Relaxed structures from a DFT study of N on C's site next to Si on C's site in C (Fd-3m)

They can include metastable forms, forms that only their symmetry keeps from distorting, and reference structures, such as a clean host or a free molecule. Many lattices were held, and may come from another functional. Learned potentials proposed many of the starting structures, and made any amorphous part.

A supercell with the defect (214 C, 1 N and 1 Si atoms, charge -1), relaxed in r2SCAN:
216
Lattice="0 0 10.6793 0 -10.6793 0 10.6793 0 0" pbc="T T T"
C 4.007 -10.233 0.444
C 7.578 -10.23 0.423
C 2.243 -8.436 0.444
C 5.785 -8.45 0.445
C 4.008 -6.671 0.446
C 2.228 -4.886 0.444
C 5.771 -4.903 0.447
C 7.531 -3.156 0.448
C 0.436 -3.112 0.436
C 4 -3.113 0.442
C 2.218 -1.327 0.436
C 5.785 -1.339 0.439
C 0.499 -10.168 0.499
C 9.34 -8.372 0.499
C 7.56 -6.659 0.456
C 0.455 -6.648 0.454
C 9.342 -4.893 0.45
C 9.218 -1.427 0.512
C 3.122 -9.34 1.338
C 6.683 -9.34 1.326
C 1.34 -7.552 1.34
C 4.896 -7.563 1.338
C 3.115 -5.781 1.336
C 6.667 -5.782 1.342
C 10.236 -5.771 1.345
C 1.332 -3.996 1.331
C 4.887 -4.005 1.335
C 8.443 -4.016 1.343
C 3.109 -2.22 1.329
C 6.66 -2.234 1.337
C 10.212 -2.238 1.341
C 1.346 -0.424 1.346
C 4.896 -0.446 1.331
C 10.24 -9.31 1.358
C 8.455 -7.523 1.371
C 8.418 -0.454 1.354
C 2.238 -10.233 2.237
C 5.787 -10.234 2.222
C 9.341 -10.231 2.228
C 4.009 -8.453 2.228
C 0.445 -8.436 2.243
C 7.567 -8.448 2.231
C 2.228 -6.67 2.227
C 5.784 -6.677 2.229
C 9.344 -6.654 2.247
C 0.445 -4.886 2.227
C 4.002 -4.894 2.225
C 7.559 -4.899 2.233
C 2.22 -3.108 2.22
C 5.775 -3.118 2.226
C 9.339 -3.127 2.235
C 0.437 -1.327 2.218
C 4.003 -1.333 2.222
C 7.538 -1.333 2.24
C 1.338 -9.34 3.121
C 4.898 -9.344 3.116
C 8.453 -9.345 3.12
C 3.117 -7.563 3.117
C 6.674 -7.568 3.121
C 10.237 -7.554 3.129
C 1.336 -5.781 3.115
C 4.893 -5.786 3.116
C 8.453 -5.782 3.127
C 3.111 -4.003 3.111
C 6.669 -4.007 3.115
C 10.23 -4.007 3.119
C 1.329 -2.22 3.109
C 4.889 -2.226 3.113
C 8.446 -2.226 3.117
C 3.12 -0.441 3.12
C 6.663 -0.447 3.124
C 10.23 -0.442 3.114
C 0.444 -10.233 4.007
C 4.01 -10.236 4.009
C 7.563 -10.238 4.01
C 2.228 -8.453 4.008
C 5.788 -8.459 4.01
C 9.345 -8.456 4.012
C 0.447 -6.671 4.008
C 4.006 -6.676 4.006
C 7.564 -6.681 4.011
C 2.225 -4.894 4.001
C 5.782 -4.899 4.005
C 9.342 -4.899 4.003
C 0.443 -3.113 4
C 4.001 -3.116 4.001
C 7.559 -3.119 4.002
C 2.223 -1.333 4.003
C 5.777 -1.337 4.007
C 9.341 -1.336 4.004
C 6.678 -9.351 4.904
C 3.117 -9.344 4.898
C 10.234 -9.347 4.901
C 1.338 -7.563 4.896
C 4.897 -7.569 4.897
C 8.456 -7.572 4.903
C 3.116 -5.786 4.893
C 6.673 -5.792 4.895
C 10.235 -5.785 4.888
C 1.335 -4.005 4.887
C 4.892 -4.008 4.892
C 8.452 -4.018 4.882
C 3.114 -2.226 4.889
C 6.67 -2.229 4.892
C 10.23 -2.23 4.888
C 1.331 -0.446 4.896
C 4.897 -0.448 4.897
C 8.453 -0.45 4.898
C 2.223 -10.234 5.786
C 5.79 -10.245 5.79
C 9.346 -10.242 5.795
C 4.011 -8.459 5.787
C 7.571 -8.468 5.801
C 0.445 -8.45 5.785
C 2.23 -6.676 5.783
C 5.787 -6.683 5.786
C 9.347 -6.668 5.777
C 0.448 -4.903 5.771
C 4.005 -4.899 5.782
C 7.561 -4.902 5.778
C 2.226 -3.118 5.775
C 5.782 -3.12 5.781
C 9.339 -3.143 5.758
C 0.44 -1.339 5.785
C 4.007 -1.337 5.777
C 7.565 -1.349 5.781
C 10.237 -4.027 6.65
C 8.456 -2.272 6.638
C 4.904 -9.351 6.678
C 8.472 -9.359 6.702
C 1.327 -9.339 6.682
C 3.121 -7.568 6.673
C 6.68 -7.572 6.68
C 10.238 -7.541 6.661
C 1.342 -5.782 6.667
C 4.895 -5.792 6.673
C 8.452 -5.785 6.668
C 3.116 -4.007 6.669
C 6.668 -4.018 6.668
C 1.337 -2.234 6.66
C 4.892 -2.229 6.67
C 6.683 -0.455 6.683
C 10.217 -0.46 6.685
C 3.124 -0.447 6.663
C 9.353 -8.405 7.546
C 0.448 -3.156 7.531
C 9.32 -1.409 7.534
C 2.241 -1.333 7.538
C 7.606 -10.29 7.606
C 0.424 -10.229 7.577
C 4.011 -10.238 7.563
C 5.801 -8.468 7.571
C 2.232 -8.448 7.567
C 0.457 -6.658 7.559
C 4.012 -6.681 7.564
C 7.562 -6.667 7.561
C 2.234 -4.899 7.559
C 5.778 -4.902 7.561
C 9.344 -4.901 7.555
C 4.003 -3.119 7.559
C 7.554 -3.141 7.553
C 5.781 -1.35 7.565
C 1.343 -4.016 8.443
C 8.448 -4.02 8.448
C 10.248 -2.289 8.395
C 3.117 -2.226 8.446
C 8.397 -0.667 8.4
C 1.355 -0.453 8.418
C 6.701 -9.359 8.472
C 3.12 -9.345 8.453
C 10.256 -9.188 8.463
C 4.903 -7.571 8.456
C 1.372 -7.522 8.455
C 8.452 -7.535 8.452
C 3.127 -5.782 8.453
C 6.668 -5.785 8.452
C 10.239 -5.776 8.451
C 4.882 -4.018 8.452
C 6.637 -2.273 8.456
C 4.898 -0.45 8.453
C 0.512 -1.427 9.218
C 2.228 -10.23 9.34
C 5.795 -10.242 9.345
C 4.012 -8.456 9.345
C 0.5 -8.371 9.339
C 2.248 -6.653 9.343
C 5.777 -6.668 9.347
C 9.349 -6.652 9.348
C 0.451 -4.893 9.341
C 4.004 -4.899 9.341
C 7.556 -4.901 9.344
C 2.236 -3.127 9.338
C 5.758 -3.143 9.339
C 9.338 -3.14 9.338
C 7.534 -1.41 9.32
C 4.004 -1.336 9.34
N 9.451 -9.728 9.446
C 7.547 -8.406 9.352
Si 10.073 -0.405 10.073
C 1.358 -9.31 10.24
C 4.901 -9.347 10.234
C 3.129 -7.554 10.236
C 6.662 -7.541 10.238
C 1.345 -5.771 10.236
C 4.888 -5.785 10.235
C 8.451 -5.776 10.239
C 3.119 -4.007 10.23
C 6.65 -4.028 10.236
C 10.231 -4.009 10.231
C 8.395 -2.29 10.248
C 1.341 -2.237 10.212
C 4.888 -2.231 10.23
C 6.685 -0.46 10.218
C 3.114 -0.442 10.23
C 8.464 -9.189 10.255
C 10.251 -7.514 10.251

A supercell with the defect (215 C and 1 Si atoms), relaxed in r2SCAN:
216
Lattice="0 0 10.6793 0 -10.6793 0 10.6793 0 0" pbc="T T T"
C 4.109 -6.779 0.34
C 2.121 -4.79 0.34
C 0.442 -10.237 0.444
C 4.007 -10.238 0.443
C 7.57 -10.24 0.444
C 2.224 -8.465 0.444
C 5.809 -8.479 0.444
C 9.342 -8.458 0.444
C 0.435 -6.676 0.444
C 7.568 -6.676 0.443
C 5.795 -4.894 0.444
C 9.341 -4.893 0.443
C 0.421 -3.091 0.444
C 4.006 -3.105 0.444
C 7.568 -3.112 0.444
C 2.223 -1.332 0.443
C 5.788 -1.332 0.444
C 9.339 -1.33 0.444
C 3.115 -9.35 1.335
C 6.687 -9.357 1.333
C 10.222 -9.357 1.336
C 1.301 -7.598 1.347
C 4.929 -7.598 1.322
C 8.455 -7.566 1.335
Si 3.115 -5.785 1.335
C 6.68 -5.785 1.335
C 10.229 -5.785 1.335
C 1.301 -3.971 1.322
C 4.929 -3.971 1.347
C 8.455 -4.003 1.335
C 3.115 -2.219 1.335
C 6.687 -2.213 1.336
C 10.222 -2.213 1.333
C 1.333 -0.445 1.335
C 4.897 -0.445 1.335
C 8.455 -0.445 1.335
C 2.223 -10.238 2.226
C 5.788 -10.237 2.225
C 9.339 -10.24 2.225
C 0.421 -8.479 2.225
C 4.006 -8.465 2.225
C 7.568 -8.458 2.225
C 5.795 -6.676 2.225
C 9.341 -6.676 2.226
C 0.435 -4.894 2.225
C 7.568 -4.893 2.226
C 2.224 -3.105 2.225
C 5.809 -3.091 2.225
C 9.342 -3.112 2.225
C 0.442 -1.332 2.225
C 4.007 -1.332 2.226
C 7.57 -1.33 2.225
C 2.121 -6.779 2.329
C 4.109 -4.791 2.329
C 1.33 -9.354 3.12
C 4.896 -9.348 3.116
C 8.453 -9.347 3.116
C 3.103 -7.598 3.148
C 6.678 -7.566 3.116
C 10.224 -7.57 3.12
C 1.301 -5.797 3.148
C 4.929 -5.772 3.148
C 8.455 -5.785 3.116
C 3.127 -3.971 3.148
C 6.685 -4 3.12
C 10.231 -4.003 3.116
C 1.334 -2.221 3.116
C 4.9 -2.215 3.12
C 8.456 -2.223 3.116
C 3.115 -0.445 3.116
C 6.677 -0.444 3.116
C 10.232 -0.446 3.116
C 0.442 -10.239 4.007
C 4.006 -10.237 4.008
C 7.565 -10.234 4.005
C 2.225 -8.479 4.028
C 5.785 -8.455 4.005
C 9.341 -8.458 4.007
C 0.421 -6.675 4.028
C 4.006 -6.675 4.015
C 7.568 -6.675 4.008
C 2.224 -4.894 4.015
C 5.809 -4.894 4.028
C 9.342 -4.894 4.008
C 0.445 -3.115 4.005
C 4.005 -3.091 4.028
C 7.569 -3.112 4.007
C 2.225 -1.332 4.008
C 5.788 -1.331 4.007
C 9.345 -1.335 4.005
C 3.113 -9.357 4.907
C 6.675 -9.345 4.895
C 10.233 -9.346 4.896
C 1.33 -7.57 4.904
C 4.896 -7.566 4.898
C 8.453 -7.566 4.897
C 3.115 -5.785 4.9
C 6.687 -5.783 4.907
C 10.222 -5.786 4.907
C 1.334 -4.003 4.898
C 4.9 -4 4.904
C 8.456 -4.003 4.897
C 3.117 -2.213 4.907
C 6.676 -2.223 4.896
C 10.234 -2.225 4.895
C 1.333 -0.446 4.897
C 4.897 -0.444 4.897
C 8.455 -0.445 4.895
C 2.225 -10.24 5.79
C 5.786 -10.234 5.784
C 9.344 -10.235 5.785
C 0.442 -8.458 5.788
C 4.005 -8.458 5.787
C 7.565 -8.456 5.784
C 2.223 -6.676 5.788
C 5.788 -6.675 5.787
C 9.339 -6.675 5.79
C 0.442 -4.894 5.787
C 4.007 -4.893 5.788
C 7.57 -4.895 5.79
C 2.225 -3.112 5.787
C 5.788 -3.112 5.788
C 9.345 -3.114 5.784
C 0.444 -1.335 5.784
C 4.005 -1.33 5.79
C 7.566 -1.334 5.785
C 1.333 -9.347 6.675
C 4.896 -9.347 6.673
C 8.455 -9.345 6.674
C 3.115 -7.566 6.674
C 6.677 -7.566 6.673
C 10.232 -7.566 6.675
C 1.333 -5.785 6.674
C 4.897 -5.785 6.674
C 8.455 -5.785 6.674
C 3.115 -4.003 6.674
C 6.677 -4.003 6.675
C 10.232 -4.003 6.673
C 1.333 -2.223 6.673
C 4.896 -2.223 6.675
C 8.455 -2.224 6.674
C 3.115 -0.445 6.674
C 6.676 -0.445 6.674
C 10.234 -0.445 6.674
C 0.444 -10.234 7.564
C 4.005 -10.24 7.559
C 7.566 -10.235 7.563
C 2.225 -8.458 7.561
C 5.788 -8.458 7.56
C 9.345 -8.456 7.564
C 0.442 -6.675 7.561
C 4.007 -6.676 7.561
C 7.57 -6.675 7.559
C 2.223 -4.893 7.561
C 5.788 -4.894 7.561
C 9.339 -4.895 7.559
C 0.442 -3.112 7.56
C 4.006 -3.112 7.561
C 7.565 -3.114 7.564
C 2.225 -1.33 7.559
C 5.786 -1.335 7.564
C 9.344 -1.334 7.563
C 3.117 -9.357 8.442
C 4.9 -7.57 8.444
C 3.115 -5.785 8.449
C 6.687 -5.786 8.442
C 10.222 -5.783 8.442
C 1.33 -4 8.444
C 3.113 -2.213 8.442
C 6.676 -9.346 8.453
C 10.234 -9.345 8.454
C 1.334 -7.566 8.451
C 8.456 -7.566 8.452
C 4.896 -4.003 8.451
C 8.453 -4.003 8.452
C 6.675 -2.224 8.454
C 10.233 -2.223 8.453
C 1.333 -0.444 8.452
C 4.897 -0.446 8.452
C 8.455 -0.445 8.453
C 2.225 -10.237 9.341
C 5.788 -10.239 9.341
C 9.345 -10.234 9.343
C 0.445 -8.455 9.344
C 4.006 -8.479 9.32
C 7.569 -8.458 9.341
C 2.224 -6.676 9.334
C 5.809 -6.675 9.32
C 9.342 -6.675 9.341
C 0.421 -4.894 9.32
C 4.006 -4.894 9.334
C 7.568 -4.894 9.341
C 2.225 -3.091 9.32
C 5.785 -3.115 9.344
C 9.341 -3.112 9.341
C 0.442 -1.331 9.341
C 4.005 -1.332 9.341
C 7.565 -1.335 9.343
C 4.9 -9.354 10.229
C 1.334 -9.348 10.233
C 8.456 -9.347 10.232
C 3.127 -7.598 10.2
C 6.685 -7.57 10.229
C 10.231 -7.566 10.233
C 1.301 -5.772 10.2
C 4.929 -5.797 10.2
C 8.455 -5.785 10.232
C 3.103 -3.971 10.2
C 6.678 -4.003 10.233
C 10.224 -4 10.229
C 1.33 -2.215 10.229
C 4.896 -2.221 10.233
C 8.453 -2.223 10.232
C 3.115 -0.445 10.232
C 6.677 -0.446 10.232
C 10.232 -0.444 10.232
